Relaxed point defects in Zn2TeO5 (C2/c)

Each is one defect in a periodic cell, named by the atoms that it adds and removes. Nearby atoms may have rearranged, and its site needn't be the most stable one. Unless it was free, the lattice is the bulk crystal's, which may come from another functional.

One interstitial Te atom (O60Te13Zn24, charge +4), loosely relaxed in r2SCAN:
97
Lattice="-10.2842 0 -0.0788 -2.4881 7.7967 -6.7024 -2.4881 -7.7967 -6.7024" pbc="T T T"
O -13.637 0.786 -12.655
O -5.503 -0.807 -11.768
Zn -9.255 -0.05 -11.782
O -10.674 1.71 -11.808
Zn -12.212 -0.081 -11.693
O -7.667 0.797 -11.063
O -12.947 -1.809 -10.924
O -5.269 -3.581 -10.327
O -5.265 1.704 -10.329
O -10.431 -1.07 -10.237
Te -11.361 2.651 -10.16
Te -6.204 0.061 -10.126
Te -11.527 -2.588 -10.029
O -7.115 -1.608 -9.966
O -12.317 0.992 -9.908
O -12.271 -4.282 -9.7
O -7.171 3.549 -9.676
Zn -8.243 -3.003 -9.495
O -4.723 4.568 -9.26
O -4.794 -0.743 -9.177
O -9.923 1.845 -9.228
O -9.961 -3.345 -8.796
Zn -10.611 -5.352 -8.641
Zn -5.526 -2.465 -8.483
Zn -10.629 0.182 -8.549
O -6.957 0.839 -8.474
Zn -5.484 2.769 -8.495
O -12.076 3.507 -8.481
Zn -10.542 5.299 -8.505
Zn -3.329 -5.176 -8.352
O -6.904 -4.329 -8.449
Zn -3.345 0.215 -8.359
O -12.015 -1.733 -8.273
Zn -8.46 2.711 -8.319
Zn -3.242 5.333 -8.047
O -9.087 -0.879 -7.77
O -9.008 -5.947 -7.703
O -3.98 -3.422 -7.701
O -3.941 1.944 -7.67
O -9.079 4.428 -7.536
O -11.863 0.919 -7.07
O -6.585 -6.922 -7.032
O -6.645 -1.661 -6.985
O -11.762 6.158 -7.036
Te -9.94 -2.566 -6.883
O -6.62 3.603 -6.914
Te -12.65 -7.753 -6.813
Te -7.478 -5.303 -6.794
O -11.69 -3.948 -6.85
Te -7.555 -0.027 -6.813
Te -12.71 2.608 -6.845
Te -2.774 -2.52 -6.627
O -8.591 1.558 -6.616
Te -7.618 5.207 -6.634
O -3.238 -6.052 -6.472
O -3.706 -0.916 -6.541
O -8.438 -3.657 -6.439
O -3.366 4.243 -6.424
O -8.559 6.848 -6.41
O -6.099 -4.43 -5.866
O -6.136 0.784 -5.886
O -11.256 3.326 -5.866
O -6.163 5.979 -5.707
O -11.679 -1.696 -5.607
Zn -11.886 -5.372 -5.191
O -8.319 -0.901 -5.17
Zn -6.689 2.502 -5.189
Zn -11.886 5.091 -5.19
Zn -4.461 5.254 -5.17
Zn -6.878 -2.693 -5.126
Zn -12.067 0.166 -5.06
O -3.157 1.747 -5.1
Zn -9.663 2.475 -5.119
Zn -4.578 -5.249 -4.995
O -3.348 -3.451 -5.017
Zn -4.724 -0.099 -4.933
O -8.252 4.305 -4.909
O -10.354 -4.413 -4.435
O -10.387 0.778 -4.366
O -5.387 -1.828 -4.2
O -5.263 3.508 -4.246
Zn -11.118 -2.699 -4.019
O -7.969 1.624 -3.787
O -7.893 -3.546 -3.601
O -2.976 -0.913 -3.59
Te -8.918 -0.035 -3.507
Te -3.737 2.59 -3.418
Te -3.922 -2.547 -3.292
O -4.809 1.043 -3.197
O -9.913 -1.593 -3.038
O -7.461 -0.751 -2.542
O -2.304 1.755 -2.529
Zn -2.948 0.054 -1.761
O -9.542 0.907 -1.808
O -4.467 -1.707 -1.613
Zn -5.929 0.051 -1.645
O -1.415 -0.695 -0.857

One interstitial Te atom (O60Te13Zn24, charge +5, atomic moments summing to 0.9 μB), loosely relaxed in r2SCAN:
97
Lattice="-10.2842 0 -0.0788 -2.4881 7.7967 -6.7024 -2.4881 -7.7967 -6.7024" pbc="T T T"
Te -4.997 0.065 -13.29
O -13.599 0.878 -12.533
Zn -9.116 -0.283 -11.717
Zn -12.117 -0.184 -11.68
O -5.48 -0.791 -11.599
O -12.907 -1.81 -11.016
O -7.694 0.775 -10.988
O -10.511 -0.961 -10.374
Te -11.466 -2.637 -10.112
Te -11.439 2.616 -10.122
Te -6.341 -0.059 -9.964
O -5.261 1.505 -9.953
O -7.37 -1.66 -9.91
O -12.427 1.032 -9.913
O -7.223 3.554 -9.885
O -9.927 1.851 -9.374
O -4.768 4.379 -9.29
O -9.982 -3.358 -9.15
O -4.964 -0.893 -8.986
Zn -13.406 -5.101 -8.497
O -12.126 -1.692 -8.46
Zn -10.689 0.13 -8.535
O -12.136 3.516 -8.541
O -6.857 -4.327 -8.404
Zn -8.514 -2.338 -8.411
Zn -3.423 0.11 -8.39
O -7.161 0.763 -8.385
Zn -8.42 2.66 -8.385
Zn -5.439 2.73 -8.35
Zn -5.535 -2.612 -8.324
Zn -10.72 5.329 -8.334
Zn -3.443 5.358 -8.186
O -8.868 -6.072 -7.86
O -9.085 4.447 -7.735
O -3.91 -3.411 -7.63
O -9.291 -0.767 -7.562
O -3.929 1.819 -7.588
O -11.827 -4.146 -7.15
O -6.699 3.544 -7.09
O -6.958 -1.79 -6.973
O -11.758 1.011 -7.041
O -11.812 6.258 -6.897
O -6.429 -6.847 -6.841
Te -7.352 -5.259 -6.801
Te -12.746 2.616 -6.813
O -8.808 -3.858 -6.669
Te -2.561 -2.467 -6.724
Te -7.778 -0.054 -6.701
Te -7.646 5.181 -6.74
Te -10.34 -5.185 -6.553
O -3.501 -0.877 -6.48
O -8.604 1.657 -6.487
O -3.489 4.22 -6.483
O -8.508 6.862 -6.527
O -3.255 -6.034 -6.178
O -6.215 0.621 -5.87
O -11.312 3.44 -5.923
O -11.358 -1.824 -5.842
O -6.124 5.844 -5.839
O -6.223 -4.28 -5.73
Zn -6.78 2.436 -5.482
O -8.538 -5.985 -5.293
Zn -11.924 -0.021 -5.191
O -3.203 -3.413 -5.083
Zn -9.802 2.519 -5.068
O -8.269 4.307 -5.093
Zn -11.949 5.142 -5.122
Zn -4.756 -5.275 -4.973
Zn -6.873 -2.524 -5.007
O -8.416 -0.909 -4.99
Zn -4.628 -0.062 -4.986
O -3.115 1.7 -5.048
Zn -4.632 5.002 -4.938
O -10.565 -4.487 -4.691
Zn -9.906 -2.441 -4.738
Zn -2.17 -5.032 -4.474
O -5.305 -1.763 -4.219
O -10.453 0.815 -4.244
O -5.36 3.205 -4.203
O -8.257 -3.486 -3.84
O -7.985 1.579 -3.796
O -2.943 4.249 -3.686
O -2.836 -0.962 -3.619
Te -3.822 -2.572 -3.374
Te -3.691 2.543 -3.401
Te -9.008 0.064 -3.297
O -9.954 3.569 -3.283
O -4.684 0.94 -3.064
O -10.002 -1.554 -2.968
Zn -6.792 2.707 -2.865
O -7.557 -0.776 -2.436
O -2.266 1.854 -2.407
Zn -5.869 -0.182 -1.769
Zn -2.915 0.07 -1.812
O -4.413 -1.737 -1.687
O -9.634 0.956 -1.625
O -1.507 -0.689 -0.74

O in place of one Zn atom (O61Te12Zn23, charge +2), loosely relaxed in r2SCAN:
96
Lattice="-10.2842 0 -0.0788 -2.4881 7.7967 -6.7024 -2.4881 -7.7967 -6.7024" pbc="T T T"
O -13.646 1.058 -12.457
Zn -9.286 -0.117 -11.925
O -10.67 1.634 -11.771
O -5.652 -0.803 -11.693
Zn -12.179 -0.108 -11.679
O -12.906 -1.799 -11.039
O -7.83 0.741 -11.004
O -10.473 -0.988 -10.353
O -5.556 1.653 -10.263
Te -11.461 -2.612 -10.115
Te -11.344 2.493 -10.117
Te -6.403 -0.002 -10.012
O -7.281 -1.675 -9.784
O -12.35 0.921 -9.846
O -7.325 3.609 -9.831
O -10.014 -3.397 -9.18
O -4.861 4.419 -9.225
O -4.9 -0.722 -9.104
O -9.912 1.821 -9.141
O -12.117 3.463 -8.553
Zn -10.587 -5.144 -8.453
Zn -5.563 -2.501 -8.517
Zn -10.619 0.03 -8.5
Zn -5.477 2.696 -8.494
Zn -10.689 5.303 -8.486
O -6.927 -4.308 -8.43
O -12.125 -1.696 -8.444
O -7.088 0.847 -8.357
Zn -3.401 5.296 -8.354
Zn -3.3 -5.028 -8.313
Zn -8.494 -2.537 -8.318
Zn -3.31 0.05 -8.278
Zn -8.403 2.695 -8.266
O -9.039 -5.993 -7.659
O -4.024 -3.279 -7.676
O -3.945 1.84 -7.663
O -9.124 4.476 -7.677
O -9.144 -0.813 -7.578
O -11.981 -4.24 -7.274
O -6.618 -6.853 -7.054
O -6.707 -1.634 -6.959
O -11.807 0.969 -7.046
O -6.723 3.533 -7.042
O -11.681 6.416 -6.851
Te -7.559 -5.228 -6.763
Te -12.764 2.61 -6.825
Te -2.581 -7.715 -6.663
Te -2.526 -2.625 -6.7
Te -7.676 -0.013 -6.679
Te -7.627 5.195 -6.748
O -3.553 -6.148 -6.494
O -8.539 -3.6 -6.519
O -3.386 4.292 -6.538
O -8.516 6.864 -6.457
O -3.385 -0.927 -6.417
O -8.614 1.632 -6.407
O -11.295 3.4 -5.937
O -6.115 -4.479 -5.798
O -11.314 -1.95 -5.816
O -6.207 0.77 -5.78
O -6.128 5.919 -5.833
Zn -6.733 -2.714 -5.184
Zn -11.955 -0.131 -5.231
Zn -11.928 5.139 -5.201
O -3.301 -3.426 -5.093
Zn -9.681 -2.649 -5.056
O -3.145 1.751 -5.076
Zn -6.875 2.525 -5.116
O -8.271 4.321 -5.085
O -8.329 -0.905 -5.016
Zn -4.643 -0.051 -4.979
Zn -9.857 2.475 -4.998
Zn -4.594 5.089 -4.991
O -11.489 -5.568 -4.903
Zn -4.496 -5.271 -4.92
O -10.37 -4.723 -4.738
O -5.335 -1.763 -4.257
O -10.46 0.705 -4.28
O -5.288 3.351 -4.331
O -8.17 -3.591 -3.815
O -2.9 4.284 -3.701
O -2.861 -0.953 -3.625
O -8.041 1.644 -3.6
Te -3.85 -2.578 -3.403
Te -3.801 2.618 -3.415
Te -8.967 -0.003 -3.347
O -10.001 3.59 -3.271
O -9.87 -1.684 -3.058
O -4.726 0.975 -3.14
O -2.31 1.896 -2.49
O -7.492 -0.764 -2.441
Zn -2.946 0.121 -1.834
O -4.474 -1.708 -1.704
Zn -5.906 0.059 -1.67
O -9.61 0.91 -1.675
O -1.46 -0.77 -0.922

O in place of one Zn atom (O61Te12Zn23, charge -2), loosely relaxed in r2SCAN:
96
Lattice="-10.2842 0 -0.0788 -2.4881 7.7967 -6.7024 -2.4881 -7.7967 -6.7024" pbc="T T T"
O -13.607 0.464 -12.785
Zn -9.25 -0.112 -11.877
O -10.686 1.725 -11.781
O -5.711 -0.905 -11.732
Zn -12.106 -0.057 -11.6
O -12.861 -1.802 -11.075
O -7.813 0.774 -10.972
O -10.461 -1.034 -10.307
O -5.427 1.591 -10.312
Te -11.487 -2.645 -10.053
Te -11.405 2.665 -10.133
Te -6.364 -0.003 -10.048
O -12.328 0.985 -9.875
O -7.3 -1.658 -9.763
O -7.262 3.58 -9.793
O -4.884 -0.781 -9.157
O -9.972 1.851 -9.174
O -10.094 -3.466 -9.056
O -4.871 4.453 -9.149
Zn -5.471 2.672 -8.557
Zn -5.617 -2.488 -8.483
O -12.23 -1.637 -8.478
Zn -10.648 0.104 -8.531
Zn -10.62 5.303 -8.493
O -6.858 -4.293 -8.402
Zn -3.32 0.092 -8.421
O -7.028 0.849 -8.366
O -12.045 3.485 -8.405
Zn -3.274 5.21 -8.357
Zn -3.299 -5.032 -8.274
Zn -8.539 -2.542 -8.332
Zn -8.455 2.714 -8.328
O -8.849 -5.976 -7.806
Zn -10.556 -5.107 -7.825
O -3.938 1.817 -7.694
O -4.123 -3.278 -7.615
O -9.156 -0.792 -7.63
O -9.105 4.46 -7.584
O -12.085 -4.092 -7.277
O -6.529 -6.84 -6.982
O -11.814 0.963 -7.026
O -6.692 3.534 -6.988
O -11.918 6.069 -7.037
O -6.723 -1.626 -6.929
Te -12.78 2.588 -6.809
Te -7.499 -5.219 -6.735
Te -2.634 -2.537 -6.707
Te -7.692 -0.001 -6.709
Te -7.602 5.182 -6.692
Te -2.58 7.749 -6.738
O -3.528 -6.238 -6.524
O -8.564 -3.63 -6.513
O -3.506 -0.865 -6.45
O -8.654 1.632 -6.492
O -3.512 4.174 -6.509
O -8.485 6.861 -6.432
O -10.963 -5.904 -6.004
O -11.39 -1.834 -5.895
O -6.074 -4.442 -5.776
O -6.233 0.783 -5.782
O -11.341 3.339 -5.837
O -6.111 5.922 -5.798
Zn -11.99 -0.08 -5.203
Zn -11.883 5.11 -5.178
O -3.304 -3.38 -5.058
Zn -6.783 -2.702 -5.105
O -8.352 -0.893 -5.056
O -3.199 1.722 -5.073
Zn -6.859 2.523 -5.064
Zn -4.38 -5.284 -4.958
Zn -9.838 -2.635 -5.037
Zn -4.673 -0.054 -4.983
Zn -9.803 2.486 -4.978
O -8.234 4.308 -5.016
Zn -4.569 5.083 -4.978
O -10.473 0.733 -4.333
O -10.342 -4.279 -4.205
O -5.333 -1.76 -4.209
O -5.309 3.363 -4.249
O -8.082 1.646 -3.685
O -2.908 4.272 -3.719
O -7.839 -3.541 -3.581
O -2.864 -0.953 -3.615
Te -3.839 -2.575 -3.361
Te -8.991 0.027 -3.382
Te -3.8 2.613 -3.392
O -10.082 3.609 -3.273
O -9.896 -1.639 -3.147
O -4.707 0.951 -3.132
O -2.302 1.882 -2.504
O -7.521 -0.724 -2.438
Zn -2.953 0.127 -1.822
O -9.701 0.859 -1.759
O -4.502 -1.711 -1.677
Zn -5.907 0.013 -1.667
O -1.52 -0.85 -0.962

O in place of one Zn atom (O61Te12Zn23, charge +1, atomic moments summing to 0.9 μB), loosely relaxed in r2SCAN:
96
Lattice="-10.2842 0 -0.0788 -2.4881 7.7967 -6.7024 -2.4881 -7.7967 -6.7024" pbc="T T T"
O -13.648 1.081 -12.427
Zn -9.28 -0.108 -11.915
O -10.688 1.634 -11.775
O -5.651 -0.787 -11.687
Zn -12.154 -0.114 -11.713
O -12.897 -1.787 -11.032
O -7.824 0.76 -10.992
O -5.386 -3.509 -10.397
O -10.466 -0.987 -10.363
O -5.543 1.658 -10.233
Te -11.45 -2.607 -10.114
Te -11.339 2.481 -10.104
Te -6.412 -0.002 -10.007
O -7.296 -1.67 -9.808
O -12.355 0.914 -9.85
O -7.318 3.609 -9.843
O -9.998 -3.397 -9.2
O -4.858 4.415 -9.226
O -4.91 -0.727 -9.111
O -9.91 1.806 -9.148
O -12.116 3.451 -8.554
Zn -5.546 -2.509 -8.494
Zn -10.62 0.02 -8.491
Zn -5.471 2.7 -8.481
Zn -10.68 5.298 -8.484
Zn -10.596 -5.124 -8.442
O -6.935 -4.304 -8.432
O -12.115 -1.689 -8.445
O -7.105 0.84 -8.354
Zn -3.413 5.308 -8.353
Zn -3.29 -5.024 -8.322
Zn -8.48 -2.539 -8.345
Zn -3.319 0.03 -8.266
Zn -8.396 2.679 -8.276
O -9.041 -5.997 -7.666
O -4.008 -3.285 -7.66
O -3.939 1.829 -7.659
O -9.124 4.457 -7.688
O -9.148 -0.831 -7.575
O -11.938 -4.225 -7.246
O -6.624 -6.853 -7.051
O -6.705 -1.637 -6.959
O -11.796 0.973 -7.038
O -6.723 3.525 -7.038
Te -7.566 -5.222 -6.773
Te -12.762 2.608 -6.826
Te -7.635 5.192 -6.758
O -11.675 6.423 -6.824
Te -2.591 -7.719 -6.662
Te -2.51 -2.63 -6.699
Te -7.686 -0.02 -6.684
O -3.533 -6.135 -6.48
O -8.567 -3.602 -6.535
O -3.393 4.292 -6.548
O -8.531 6.859 -6.485
O -3.385 -0.931 -6.419
O -8.639 1.617 -6.419
O -11.299 3.408 -5.936
O -6.142 5.928 -5.853
O -6.131 -4.472 -5.81
O -11.311 -1.931 -5.809
O -6.22 0.772 -5.792
Zn -6.729 -2.707 -5.194
Zn -11.952 -0.125 -5.205
Zn -11.924 5.136 -5.16
O -3.28 -3.427 -5.083
Zn -9.679 -2.647 -5.079
O -3.14 1.755 -5.077
Zn -6.869 2.529 -5.107
O -8.275 4.321 -5.095
O -8.339 -0.914 -5.014
Zn -4.653 -0.049 -4.996
Zn -9.855 2.477 -4.999
Zn -4.607 5.09 -5.01
O -11.505 -5.557 -4.911
Zn -4.497 -5.253 -4.936
O -10.424 -4.743 -4.719
O -5.325 -1.765 -4.267
O -10.453 0.715 -4.263
O -5.282 3.361 -4.327
O -8.193 -3.601 -3.839
O -2.856 -0.955 -3.615
O -8.034 1.632 -3.601
Te -3.846 -2.578 -3.406
Te -3.8 2.619 -3.413
Te -8.964 -0.003 -3.336
O -9.976 3.589 -3.267
O -4.733 0.978 -3.156
O -9.869 -1.678 -3.036
O -2.316 1.89 -2.494
O -7.488 -0.775 -2.448
Zn -2.951 0.123 -1.835
O -4.487 -1.716 -1.713
Zn -5.902 0.06 -1.689
O -9.596 0.908 -1.655
O -1.471 -0.767 -0.91

O in place of one Zn atom (O61Te12Zn23, charge -1, atomic moments summing to 0.9 μB), loosely relaxed in r2SCAN:
96
Lattice="-10.2842 0 -0.0788 -2.4881 7.7967 -6.7024 -2.4881 -7.7967 -6.7024" pbc="T T T"
O -13.771 0.554 -12.43
Zn -9.227 -0.096 -11.892
O -10.711 1.703 -11.756
O -5.707 -0.885 -11.735
Zn -12.024 -0.096 -11.575
O -12.876 -1.816 -11.067
O -7.803 0.794 -10.986
O -5.416 -3.516 -10.369
O -10.459 -0.996 -10.364
O -5.43 1.603 -10.296
Te -11.454 -2.622 -10.101
Te -11.406 2.64 -10.096
Te -6.376 0.011 -10.034
O -7.316 -1.636 -9.784
O -12.313 0.949 -9.812
O -7.269 3.599 -9.841
O -10.007 -3.387 -9.156
O -4.868 4.466 -9.182
O -4.896 -0.775 -9.145
O -9.963 1.851 -9.149
Zn -5.43 2.687 -8.579
Zn -5.599 -2.496 -8.465
O -12.155 -1.667 -8.487
Zn -10.666 0.103 -8.504
Zn -10.63 5.27 -8.483
Zn -10.631 -5.13 -8.406
O -6.952 -4.299 -8.4
Zn -3.335 0.073 -8.365
O -7.047 0.87 -8.362
Zn -8.409 2.704 -8.354
O -12.043 3.5 -8.383
Zn -3.297 5.21 -8.354
Zn -3.315 -5.038 -8.284
Zn -8.509 -2.512 -8.274
O -9.022 -5.969 -7.693
O -3.924 1.834 -7.67
O -4.06 -3.292 -7.648
O -9.159 -0.759 -7.607
O -9.1 4.436 -7.623
O -11.983 -4.169 -7.283
O -6.638 -6.844 -7.014
O -6.737 -1.632 -6.951
O -11.789 0.99 -6.973
O -6.682 3.544 -7.036
O -11.873 6.17 -6.994
Te -7.578 -5.206 -6.716
Te -2.556 -2.591 -6.731
Te -7.681 0.006 -6.696
Te -2.494 2.606 -6.692
Te -7.605 5.188 -6.746
Te -2.648 7.746 -6.734
O -3.528 -6.218 -6.516
O -8.58 -3.594 -6.463
O -3.435 -0.905 -6.476
O -3.478 4.224 -6.486
O -8.535 6.842 -6.474
O -8.609 1.656 -6.432
O -10.887 -5.986 -5.962
O -11.338 -1.873 -5.889
O -6.109 -4.453 -5.806
O -6.207 0.776 -5.788
O -11.345 3.376 -5.804
O -6.125 5.943 -5.841
Zn -11.942 -0.112 -5.208
Zn -11.937 5.135 -5.155
O -3.261 -3.405 -5.086
Zn -6.79 -2.714 -5.112
Zn -6.862 2.532 -5.126
O -8.236 4.317 -5.063
Zn -4.425 -5.259 -4.955
Zn -9.852 -2.742 -4.999
O -8.329 -0.875 -5.036
Zn -4.626 -0.052 -5.016
O -3.202 1.735 -5.048
Zn -9.821 2.484 -5.003
Zn -4.617 5.098 -4.955
O -5.314 -1.763 -4.278
O -10.445 0.739 -4.277
O -5.321 3.362 -4.275
O -10.394 -4.398 -4.193
O -7.909 -3.542 -3.613
O -2.871 -0.934 -3.649
O -8.026 1.637 -3.586
Te -3.837 -2.568 -3.406
Te -8.96 -0.01 -3.367
Te -3.831 2.621 -3.379
O -9.97 3.57 -3.252
O -9.898 -1.658 -3.129
O -4.747 0.966 -3.118
O -2.339 1.885 -2.475
O -7.499 -0.77 -2.435
Zn -3.01 0.119 -1.842
O -4.502 -1.702 -1.717
Zn -5.92 0.061 -1.653
O -9.615 0.84 -1.674
O -1.544 -0.839 -0.992

O in place of one Te atom (O61Te11Zn24, charge -2, atomic moments summing to 1.7 μB), loosely relaxed in r2SCAN:
96
Lattice="-10.2842 0 -0.0788 -2.4881 7.7967 -6.7024 -2.4881 -7.7967 -6.7024" pbc="T T T"
Zn -9.285 -0.077 -11.824
Zn -12.267 -0.131 -11.713
O -10.729 1.738 -11.739
O -5.677 -1.131 -11.556
O -12.876 -1.827 -11.027
O -7.729 0.724 -10.992
O -5.324 1.572 -10.459
O -5.358 -3.578 -10.319
O -10.431 -0.999 -10.319
Te -11.424 -2.617 -10.107
Te -6.261 -0.113 -10.088
Te -11.438 2.586 -10.078
O -12.33 0.905 -9.845
O -7.303 -1.67 -9.654
O -7.092 3.542 -9.721
O -9.938 1.851 -9.178
O -10.025 -3.425 -9.122
O -4.712 4.595 -9.102
O -4.82 -0.774 -9.044
Zn -10.676 -5.232 -8.509
Zn -3.242 -5.199 -8.529
Zn -5.482 -2.557 -8.46
Zn -10.604 0.097 -8.511
Zn -5.384 2.759 -8.547
O -12.11 -1.787 -8.431
O -6.939 0.867 -8.434
O -12.115 3.39 -8.445
Zn -10.571 5.324 -8.428
O -6.913 -4.318 -8.35
Zn -8.504 -2.531 -8.288
Zn -3.256 0.037 -8.258
Zn -8.364 2.644 -8.332
Zn -3.142 5.542 -8.087
O -3.937 -3.479 -7.662
O -3.959 1.803 -7.685
O -8.981 4.429 -7.707
O -9.057 -5.888 -7.636
O -9.105 -0.755 -7.617
O -11.804 5.942 -7.143
O -11.877 -4.367 -6.98
O -11.875 0.928 -7.033
O -6.585 3.572 -6.977
O -6.687 -6.804 -6.943
O -6.645 -1.654 -6.944
O -3.388 -7.459 -6.715
O -3.851 -6.185 -6.701
Te -7.593 -5.154 -6.686
Te -2.506 -2.703 -6.698
Te -7.59 -0.012 -6.745
Te -2.534 2.6 -6.705
Te -7.549 5.193 -6.738
O -3.442 -1.056 -6.45
O -8.514 1.657 -6.533
O -3.549 4.18 -6.483
O -8.522 6.823 -6.492
O -8.56 -3.53 -6.423
O -10.968 -7.03 -6.147
O -11.319 -1.931 -5.863
O -6.101 0.752 -5.853
O -11.385 3.356 -5.824
O -6.121 5.974 -5.789
O -6.142 -4.404 -5.718
Zn -11.816 -5.573 -5.26
Zn -11.958 5.298 -5.33
Zn -11.904 -0.14 -5.233
Zn -6.751 2.498 -5.174
Zn -6.849 -2.622 -5.084
O -8.249 -0.858 -5.069
O -3.273 1.712 -5.076
Zn -9.755 2.563 -5.112
O -8.256 4.337 -5.09
O -3.196 -3.503 -5.014
Zn -4.611 -0.112 -4.963
Zn -9.809 -2.678 -4.884
Zn -4.556 5.157 -4.914
Zn -4.614 -5.273 -4.837
O -10.384 0.795 -4.526
O -10.425 -4.511 -4.341
O -5.26 -1.861 -4.223
O -5.32 3.417 -4.238
O -7.926 1.669 -3.782
O -2.872 -0.892 -3.677
O -8.063 -3.519 -3.605
Te -3.731 -2.566 -3.352
Te -8.995 0.113 -3.41
Te -3.841 2.621 -3.388
O -9.924 3.579 -3.275
O -10.012 -1.503 -3.21
O -4.809 0.982 -3.077
O -2.367 1.801 -2.554
O -7.522 -0.723 -2.517
O -9.625 1.124 -1.951
Zn -3.208 0.165 -1.842
O -4.399 -1.689 -1.693
Zn -6.098 0.118 -1.556
O -1.673 -0.513 -0.798

O in place of one Te atom (O61Te11Zn24, charge -4), loosely relaxed in r2SCAN:
96
Lattice="-10.2842 0 -0.0788 -2.4881 7.7967 -6.7024 -2.4881 -7.7967 -6.7024" pbc="T T T"
Zn -12.992 -0.581 -12.777
Zn -9.467 -0.07 -11.797
O -10.666 1.781 -11.784
O -5.637 -1.222 -11.505
O -12.859 -1.734 -11.086
O -7.765 0.652 -11.008
O -5.358 1.548 -10.405
O -10.344 -1.083 -10.234
Te -11.487 -2.607 -10.116
Te -6.291 -0.157 -10.104
Te -11.422 2.56 -10.133
O -12.298 0.943 -9.782
O -7.121 3.529 -9.775
O -7.309 -1.727 -9.626
O -9.895 1.834 -9.254
O -10.182 -3.522 -9.09
O -4.746 4.582 -9.079
O -4.864 -0.769 -9.005
Zn -10.628 0.103 -8.554
Zn -5.404 2.759 -8.562
Zn -3.235 -5.168 -8.458
Zn -10.583 5.255 -8.523
O -6.794 -4.323 -8.382
Zn -8.675 -2.553 -8.385
Zn -5.552 -2.555 -8.43
O -12.173 -1.725 -8.437
O -6.981 0.826 -8.442
Zn -8.356 2.616 -8.378
O -11.989 3.411 -8.438
Zn -3.258 0.059 -8.343
O -8.854 -5.856 -7.931
Zn -10.727 -5.488 -7.881
Zn -3.025 5.779 -7.883
O -8.975 4.4 -7.751
O -3.936 1.838 -7.721
O -3.964 -3.39 -7.646
O -9.14 -0.786 -7.611
O -11.852 0.934 -7.055
O -6.651 -6.819 -6.967
O -6.589 3.559 -6.968
O -11.581 5.893 -6.982
O -11.922 -4.267 -6.909
O -6.653 -1.643 -6.9
Te -7.563 -5.165 -6.752
Te -12.771 2.611 -6.84
O -3.846 -6.023 -6.691
Te -2.529 -2.631 -6.686
Te -7.633 -0.022 -6.746
Te -7.578 5.176 -6.742
O -8.566 1.634 -6.573
O -3.369 -7.341 -6.507
O -8.598 -3.576 -6.522
O -3.464 4.224 -6.52
O -8.545 6.807 -6.546
O -3.453 -0.976 -6.421
O -10.77 -6.584 -6.196
O -11.323 -1.868 -5.854
O -6.143 0.765 -5.863
O -6.141 -4.37 -5.77
O -11.345 3.284 -5.819
O -6.192 5.962 -5.75
Zn -11.971 -0.088 -5.236
Zn -11.843 -5.577 -5.1
Zn -6.833 -2.634 -5.084
O -8.284 -0.897 -5.052
O -3.257 1.736 -5.13
Zn -6.757 2.511 -5.142
O -8.295 4.316 -5.105
Zn -11.939 5.09 -5.123
O -3.204 -3.432 -5.005
Zn -4.649 -0.112 -4.992
Zn -9.728 2.512 -5.024
Zn -4.582 5.165 -4.985
Zn -4.645 -5.348 -4.936
Zn -9.817 -2.66 -4.884
O -10.411 0.73 -4.499
O -10.431 -4.442 -4.267
O -5.28 3.422 -4.264
O -5.275 -1.837 -4.197
O -8.01 1.661 -3.879
O -8.038 -3.524 -3.663
O -2.851 -0.897 -3.634
O -2.827 4.192 -3.624
Te -8.989 0.112 -3.392
Te -3.802 2.601 -3.414
Te -3.734 -2.568 -3.34
O -10.098 3.651 -3.319
O -4.761 0.956 -3.183
O -9.949 -1.539 -3.097
O -2.315 1.782 -2.609
O -7.503 -0.693 -2.474
O -9.639 1.085 -1.942
Zn -2.996 0.153 -1.778
O -4.414 -1.691 -1.685
Zn -5.907 0.083 -1.681
O -1.687 -0.55 -0.588
